Relaxed crystal structures

Nb3Se2 (I4/mmm), relaxed in r2SCAN+D4:
{"group": "I4/mmm", "cell": {"a": 3.403, "c": 17.091}, "sites": [["Nb", "2a", 0, 0, 0], ["Nb", "4e", 0, 0, 0.4077], ["Se", "4e", 0, 0, 0.1625]]}

HfTe2 (P-3m1), relaxed in vdW-DF-cx:
{"group": "P-3m1", "cell": {"a": 3.891, "c": 6.626}, "sites": [["Hf", "1a", 0, 0, 0], ["Te", "2d", "1/3", "2/3", 0.2697]]}

Zr3Te2 (I4/mmm), relaxed in r2SCAN+D4:
{"group": "I4/mmm", "cell": {"a": 3.758, "c": 18.411}, "sites": [["Zr", "2a", 0, 0, 0], ["Zr", "4e", 0, 0, 0.4031], ["Te", "4e", 0, 0, 0.1647]]}

ZrTe3 (P21/m), relaxed in vdW-DF-cx:
{"group": "P2_1/m", "cell": {"a": 5.899, "b": 3.86, "c": 10.042, "beta": 98.2}, "sites": [["Zr", "2e", 0.2084, 0.25, 0.33], ["Te", "2e", 0.078, 0.25, 0.8356], ["Te", "2e", 0.5924, 0.25, 0.8423], ["Te", "2e", 0.7352, 0.25, 0.4426]]}
